Relaxed surfaces of GaTa3KAg3O12 (P21/m)

Miller indices refer to the conventional cell with roughly a = 7.7 Å, b = 7.8 Å, c = 7.7 Å, beta = 90.2°. A slab's termination, or an adsorbate's site, needn't be the most stable one. Unless it was free, the lattice is the bulk crystal's, which may come from another functional.

A (001) slab (12 Ag, 4 Ga, 4 K, 48 O and 12 Ta atoms, net moment 1.9 μB), relaxed in PBEsol with the first 32 atoms held:
80
Lattice="7.7323 0 0 0 7.7635 0 0 0 31.1153" pbc="T T F"
O 4.194 5.823 13.097
O 7.376 5.823 13.12
O 5.765 0.405 13.215
O 5.765 3.477 13.215
Ta 3.847 0 13.512
Ta 7.713 0 13.512
Ta 3.847 3.882 13.512
Ta 7.713 3.882 13.512
O 1.929 4.286 13.808
O 1.929 7.359 13.808
O 0.318 1.941 13.904
O 3.499 1.941 13.927
O 4.221 4.204 15.434
O 7.363 4.186 15.412
O 4.221 7.441 15.434
O 7.363 7.459 15.412
Ag 1.835 1.941 15.518
K 5.857 1.941 15.53
Ag 1.775 5.823 15.525
Ag 5.865 5.823 15.597
O 0.356 1.941 17.046
O 3.523 1.941 16.984
O 1.928 4.251 17.066
O 1.928 7.394 17.066
Ta 3.827 0 17.381
Ga 7.693 0 17.381
Ta 3.827 3.882 17.381
Ga 7.693 3.882 17.381
O 5.727 0.37 17.696
O 5.727 3.512 17.696
O 7.298 5.823 17.716
O 4.132 5.823 17.778
Ag 1.924 5.823 7.971
Ag 1.913 1.941 8.283
O 3.031 3.893 8.31
O 3.031 7.752 8.31
O 5.957 4.106 9.001
O 5.957 7.54 9.001
O 0.063 1.941 9.379
O 0.383 5.823 9.556
Ta 4.236 0.007 9.69
Ta 4.236 3.875 9.69
O 4.53 1.941 9.785
Ga 7.591 3.92 9.754
Ga 7.591 7.725 9.754
O 4.142 5.823 10.099
Ag 1.934 1.941 11.154
Ag 6.068 1.941 11.445
Ag 5.919 5.823 11.461
O 0.29 0.214 11.552
O 3.52 0.239 11.552
O 3.52 3.642 11.552
O 0.29 3.668 11.552
K 1.948 5.823 11.556
Ag 1.82 1.941 19.216
Ag 5.8 1.941 19.195
Ag 5.816 5.823 19.205
O 0.335 0.363 19.291
O 3.402 0.382 19.268
O 0.335 3.519 19.291
O 3.402 3.499 19.268
K 1.827 5.823 19.255
O 4.22 5.823 20.638
O 5.746 0.473 20.709
O 5.746 3.409 20.709
O 7.315 5.823 20.652
Ta 0.014 0.056 21.245
Ta 0.014 3.826 21.245
Ta 3.814 0.036 21.289
Ta 3.814 3.845 21.289
O 1.906 4.18 21.485
O 1.906 7.465 21.485
O 0.139 1.941 21.709
O 3.642 1.941 21.677
O 7.103 4.384 22.941
O 7.103 7.262 22.941
O 4.413 4.367 22.988
O 4.413 7.278 22.988
Ag 5.765 5.823 23.068
K 5.788 1.941 23.587

A (001) slab (12 Ag, 4 Ga, 4 K, 48 O and 12 Ta atoms, net moment 3.4 μB), relaxed in PBEsol with the first 28 atoms held:
80
Lattice="7.7323 0 0 0 7.7635 0 0 0 29.5516" pbc="T T F"
Ga 0 0 12.064
Ta 3.866 0 12.064
Ga 0 3.882 12.064
Ta 3.866 3.882 12.064
O 5.765 0.37 12.379
O 5.765 3.512 12.379
O 7.337 5.823 12.399
O 4.171 5.823 12.461
Ag 1.829 1.941 13.848
Ag 5.919 1.941 13.921
K 1.836 5.823 13.915
Ag 5.859 5.823 13.927
O 0.33 0.304 14.033
O 3.473 0.323 14.011
O 0.33 3.578 14.033
O 3.473 3.559 14.011
O 4.194 5.823 15.518
O 7.376 5.823 15.541
O 5.765 0.405 15.637
O 5.765 3.477 15.637
Ta 3.847 0 15.933
Ta 7.713 0 15.933
Ta 3.847 3.882 15.933
Ta 7.713 3.882 15.933
O 1.929 4.286 16.23
O 1.929 7.359 16.23
O 0.318 1.941 16.325
O 3.499 1.941 16.348
O 7.729 5.823 7.647
O 5.806 0.076 7.688
O 5.806 3.806 7.688
O 3.908 5.823 7.712
O 0.049 1.941 8.009
O 1.969 3.923 8.037
O 1.969 7.722 8.037
O 3.84 1.941 8.164
Ta 3.942 3.936 8.225
Ta 7.719 3.933 8.184
Ta 3.942 7.709 8.225
Ta 7.719 7.712 8.184
Ag 1.81 1.941 10.039
O 7.472 4.125 9.981
O 4.214 4.152 10.036
O 4.214 7.493 10.036
O 7.472 7.52 9.981
Ag 1.749 5.823 10.063
K 5.911 1.941 10.169
Ag 5.901 5.823 10.493
O 0.326 1.941 11.688
O 3.646 1.941 11.666
O 1.983 4.221 11.731
O 1.983 7.424 11.731
O 7.292 4.244 17.827
Ag 1.895 5.823 17.845
O 7.292 7.402 17.827
Ag 1.879 1.941 17.888
O 4.235 4.217 17.854
O 4.235 7.428 17.854
K 5.818 1.941 17.955
Ag 5.776 5.823 17.962
O 0.353 1.941 19.299
O 3.573 1.941 19.347
O 1.945 4.255 19.311
O 1.945 7.391 19.311
Ga 0.074 3.987 19.704
Ga 0.074 7.658 19.704
Ta 3.755 0.018 19.916
Ta 3.755 3.864 19.916
O 5.713 0.332 20.245
O 5.713 3.55 20.245
O 3.968 5.823 20.324
O 7.589 5.823 20.262
Ag 6.558 1.941 21.205
Ag 5.879 5.823 21.543
O 3.131 0.483 21.636
O 3.131 3.399 21.636
O 0.26 0.536 21.66
Ag 1.738 1.941 21.678
O 0.26 3.346 21.66
K 1.741 5.823 22.097

A (100) slab (12 Ag, 4 Ga, 4 K, 48 O and 12 Ta atoms, net moment 1.5 μB), relaxed in PBEsol with the first 32 atoms held:
80
Lattice="7.7385 0 0 0 7.7635 0 0 0 31.0847" pbc="T T F"
O 1.929 4.204 13.127
O 1.929 7.441 13.127
O 4.267 5.823 13.165
O 7.324 5.823 13.204
Ta 3.85 0 13.51
Ta 7.719 0 13.51
Ta 3.85 3.882 13.51
Ta 7.719 3.882 13.51
O 0.376 1.941 13.817
O 5.77 0.323 13.894
O 3.433 1.941 13.856
O 5.77 3.559 13.894
O 0.286 4.251 15.411
O 3.544 4.286 15.427
O 0.286 7.394 15.411
O 3.544 7.359 15.427
Ag 1.833 1.941 15.512
Ag 5.925 1.941 15.539
K 5.858 5.823 15.531
Ag 1.827 5.823 15.572
O 5.732 0.304 17.037
O 0.298 1.941 16.983
O 3.44 1.941 17.037
O 5.732 3.578 17.037
Ta 3.83 0 17.377
Ga 7.7 0 17.377
Ta 3.83 3.882 17.377
Ga 7.7 3.882 17.377
O 1.929 4.186 17.717
O 4.221 5.823 17.716
O 1.929 7.459 17.717
O 7.362 5.823 17.77
Ag 6.008 1.941 7.785
Ag 1.834 1.941 7.929
O 3.843 1.941 9.068
O 5.774 3.883 9.057
O 5.774 7.762 9.057
O 0.048 1.941 9.17
O 2.024 3.913 9.443
O 2.024 7.732 9.443
Ta 3.944 0.01 9.704
Ta 3.944 3.872 9.704
Ga 7.698 3.924 9.703
O 3.963 5.823 9.742
Ga 7.698 7.721 9.703
O 7.698 5.823 9.828
Ag 5.931 1.941 11.318
Ag 1.748 5.823 11.33
Ag 5.898 5.823 11.329
K 1.807 1.941 11.437
O 4.095 0.396 11.519
O 4.095 3.486 11.519
O 7.474 0.305 11.567
O 7.474 3.576 11.567
K 1.808 1.941 19.241
Ag 5.806 1.941 19.23
Ag 1.813 5.823 19.204
Ag 5.822 5.823 19.192
O 4.189 0.435 19.263
O 7.318 0.42 19.287
O 4.189 3.447 19.263
O 7.318 3.462 19.287
O 1.888 4.212 20.671
O 4.308 5.823 20.656
O 7.212 5.823 20.683
O 1.888 7.434 20.671
Ta 7.614 0.061 21.25
Ta 7.614 3.821 21.25
Ta 3.807 0.027 21.279
Ta 3.807 3.855 21.279
O 0.225 1.941 21.531
O 3.533 1.941 21.48
O 5.728 0.174 21.675
O 5.728 3.708 21.675
O 0.416 4.495 22.937
O 0.416 7.15 22.937
O 3.331 4.48 22.985
O 3.331 7.165 22.985
Ag 1.867 5.823 23.065
K 5.749 5.823 23.573

A (010) slab (12 Ag, 4 Ga, 4 K, 48 O and 12 Ta atoms, net moment 4.7 μB), relaxed in PBEsol with the first 30 atoms held:
80
Lattice="7.7385 0 0 0.0388 7.7322 0 0 0 29.5506" pbc="T T F"
O 3.583 1.95 13.198
O 0.325 1.965 13.233
O 1.968 4.25 13.28
O 2.006 7.392 13.298
Ga 0 0 13.603
Ta 3.869 0 13.603
Ta 0.019 3.866 13.603
Ta 3.889 3.866 13.603
O 5.771 0.34 13.907
O 5.809 3.483 13.925
O 4.195 5.782 14.007
O 7.452 5.767 13.972
O 3.479 0.339 15.543
O 0.337 0.394 15.543
Ag 5.964 1.838 15.543
Ag 1.872 1.864 15.543
O 3.472 3.521 15.543
O 0.415 3.56 15.543
K 1.88 5.886 15.543
Ag 5.912 5.928 15.543
O 4.195 5.782 17.08
O 7.452 5.767 17.115
O 5.771 0.34 17.18
O 5.809 3.483 17.162
Ga 0 0 17.484
Ta 3.869 0 17.484
Ta 0.019 3.866 17.484
Ta 3.889 3.866 17.484
O 1.968 4.25 17.807
O 2.006 7.392 17.788
K 1.887 5.888 7.466
Ag 6.207 1.763 7.848
O 0.407 0.497 7.927
O 3.291 0.473 7.892
Ag 1.861 1.883 7.858
O 3.298 3.336 7.934
O 0.499 3.357 7.868
Ag 5.947 6.276 7.877
O 4.077 5.787 9.192
O 7.608 5.775 9.242
O 5.808 3.584 9.417
O 5.77 0.256 9.49
Ta 3.866 3.883 9.64
Ta 3.836 0.042 9.673
Ta 0.033 3.896 9.668
Ga 0.082 0.011 9.83
O 1.961 4.285 10.181
O 2.019 7.336 10.192
O 3.588 1.942 10.258
O 0.357 1.987 10.256
Ag 1.899 1.892 11.718
K 5.879 1.865 11.654
O 4.306 4.245 11.698
O 7.341 4.225 11.682
Ag 5.878 5.84 11.67
Ag 1.9 5.858 11.721
O 4.313 7.339 11.693
O 7.402 7.297 11.689
O 0.323 1.983 17.856
O 3.63 1.959 17.88
Ag 5.946 5.924 19.408
O 7.503 7.44 19.433
K 5.899 1.847 19.484
O 7.4 4.099 19.472
O 4.283 4.188 19.457
O 4.223 7.478 19.476
Ag 1.635 1.548 19.642
Ag 1.743 5.925 19.622
O 1.941 0.006 21.316
O 1.975 3.946 21.328
Ta 3.933 3.938 21.279
Ta 7.71 3.951 21.319
Ta 3.978 7.693 21.325
O 0.057 1.989 21.423
O 3.837 1.98 21.424
Ga 7.7 7.7 21.352
O 5.767 0.081 21.754
O 5.802 3.829 21.817
O 7.762 5.797 21.782
O 3.876 5.812 21.862

A (11-1) slab (18 Ag, 6 Ga, 6 K, 72 O and 18 Ta atoms, net moment 6.7 μB), relaxed in PBEsol with the first 53 atoms held:
120
Lattice="10.912 0 0 5.4604 9.5047 0 0 0 29.3812" pbc="T T F"
Ag 5.461 6.395 12.209
O 12.058 8.269 12.219
K 2.607 1.587 12.289
Ag 8.357 1.608 12.259
O 7.083 3.536 12.334
O 9.749 4.405 12.303
O 7.69 6.301 12.343
O 14.158 6.359 12.261
O 14.743 9.087 12.289
Ag 10.95 6.253 12.411
O 12.541 4.085 12.643
O 5.407 1.274 12.731
O 6.624 8.874 12.705
Ta 5.456 3.171 13.411
Ga 10.912 3.171 13.411
Ta 8.186 7.923 13.411
Ta 13.642 7.923 13.411
O 5.505 5.067 14.09
O 9.749 6.972 14.116
O 9.283 2.256 14.178
Ag 10.874 0.088 14.41
O 3.222 0.04 14.478
O 1.163 1.936 14.518
O 3.829 2.805 14.487
K 8.305 4.754 14.532
O 12.541 6.759 14.532
Ag 13.467 4.733 14.562
O 15.226 7.577 14.602
Ag 10.912 9.451 14.612
O 13.126 9.487 14.561
O 6.598 2.596 14.925
O 7.083 7.234 14.946
O 10.953 4.458 14.952
Ta 2.726 1.589 15.65
Ta 8.182 1.589 15.65
Ta 5.456 6.341 15.65
Ga 10.912 6.341 15.65
O 10.871 8.225 16.348
O 9.766 0.582 16.375
O 3.829 5.449 16.354
O 8.698 3.196 16.739
Ag 10.912 3.232 16.688
O 6.598 5.106 16.698
Ag 8.357 7.949 16.738
O 1.623 0.372 16.813
O 4.288 1.242 16.782
O 2.23 3.137 16.822
O 9.283 5.924 16.768
K 13.519 7.928 16.768
Ag 5.489 3.089 16.89
O 7.081 0.921 17.122
O 12.075 5.71 17.184
O 5.407 7.616 17.21
Ag 5.738 2.257 7.417
O 3.764 2.896 7.406
K 13.804 8.29 7.456
O 7.606 1.408 7.612
O 11.952 6.634 7.588
Ag 13.238 4.698 7.656
O 2.202 0.506 8.537
O 10.993 4.35 8.504
Ta 3.181 1.954 8.936
Ta 11.001 6.172 9.111
Ta 8.3 1.563 9.319
O 9.741 0.446 9.468
Ag 8.118 8.023 9.47
O 3.715 5.46 9.568
O 10.871 8.159 9.698
Ga 5.348 6.167 9.796
O 8.754 3.292 9.928
O 6.683 4.987 9.912
O 9.169 6.039 9.902
O 4.475 1.293 10.09
O 2.199 3.14 10.085
Ag 10.937 3.059 10.085
O 5.835 7.882 10.137
O 7.058 0.861 10.486
O 12.137 5.796 10.541
Ta 8.17 4.834 11.166
Ta 10.867 9.364 11.15
Ga 16.217 9.4 11.193
Ta 2.815 4.773 11.272
O 10.946 1.759 11.704
O 4.303 3.773 11.909
O 9.239 8.663 11.908
Ta 5.521 9.38 17.842
Ta 8.146 4.886 17.899
Ga 10.826 9.465 17.884
Ta 13.6 4.749 17.976
O 11.011 1.844 18.433
O 9.191 8.608 18.547
O 4.269 3.813 18.638
O 12.051 8.26 18.841
Ag 8.044 1.569 18.871
O 7.186 3.425 18.943
O 14.608 9.298 18.875
O 7.644 6.284 19.025
Ag 10.9 6.453 18.985
K 2.815 1.577 19.242
O 9.723 4.586 19.249
O 13.928 6.29 19.222
O 12.452 3.966 19.329
O 6.521 8.939 19.42
O 5.49 1.26 19.66
Ga 5.534 3.126 19.864
Ta 10.786 3.057 19.861
Ta 13.705 8.005 20.029
Ta 8.012 7.87 20.224
O 9.103 2.124 20.439
O 9.848 7.107 20.738
Ag 10.642 9.063 21.043
O 8.711 9.419 21.135
Ag 5.17 6.105 21.214
O 15.173 8.001 21.244
O 5.601 4.118 21.356
O 12.524 8.549 21.376
Ag 10.586 0.461 21.509
O 11.352 2.496 21.512
O 7.077 7.035 21.586
K 8.135 4.569 21.766
